Relaxed structures: ZrOHCl

Biaxial strain was applied to ZrOHCl in the (001) plane. Positive strain is tensile. Indices refer to the conventional cell of the ordered crystal (Pmm2). The atoms and the rest of the lattice relaxed, so that the only stress is the imposed one.

ZrOHCl (Pmm2), -1.6% biaxial strain in the (001) plane, relaxed in PBE (VASP) (doubtful):
{"group": "Pmm2", "cell": {"a": 3.04, "b": 3.273, "c": 5.634}, "sites": [["Cl", "1c", 0.5, 0, 0.0066], ["H", "1a", 0, 0, 0.6772], ["O", "1a", 0, 0, 0.5012], ["Zr", "1d", 0.5, 0.5, 0.3511]]}

ZrOHCl (Pmm2), -0.8% biaxial strain in the (001) plane, relaxed in PBE (VASP) (doubtful):
{"group": "Pmm2", "cell": {"a": 3.065, "b": 3.299, "c": 5.601}, "sites": [["Cl", "1c", 0.5, 0, 0.0074], ["H", "1a", 0, 0, 0.6766], ["O", "1a", 0, 0, 0.4996], ["Zr", "1d", 0.5, 0.5, 0.3525]]}

ZrOHCl (Pmm2), +0.8% biaxial strain in the (001) plane, relaxed in PBE (VASP) (doubtful):
{"group": "Pmm2", "cell": {"a": 3.114, "b": 3.353, "c": 5.554}, "sites": [["Cl", "1c", 0.5, 0, 0.0093], ["H", "1a", 0, 0, 0.6754], ["O", "1a", 0, 0, 0.4971], ["Zr", "1d", 0.5, 0.5, 0.3543]]}

ZrOHCl (Pmm2), +1.6% biaxial strain in the (001) plane, relaxed in PBE (VASP) (doubtful):
{"group": "Pmm2", "cell": {"a": 3.139, "b": 3.379, "c": 5.536}, "sites": [["Cl", "1c", 0.5, 0, 0.0104], ["H", "1a", 0, 0, 0.6747], ["O", "1a", 0, 0, 0.496], ["Zr", "1d", 0.5, 0.5, 0.355]]}

ZrOHCl (Pmm2), +1.6% biaxial strain in the (001) plane, other dimensions held, relaxed in PBE (VASP) (doubtful):
{"group": "Pmm2", "cell": {"a": 3.139, "b": 3.379, "c": 5.578}, "sites": [["Cl", "1c", 0.5, 0, 0.0124], ["H", "1a", 0, 0, 0.6733], ["O", "1a", 0, 0, 0.496], ["Zr", "1d", 0.5, 0.5, 0.3544]]}
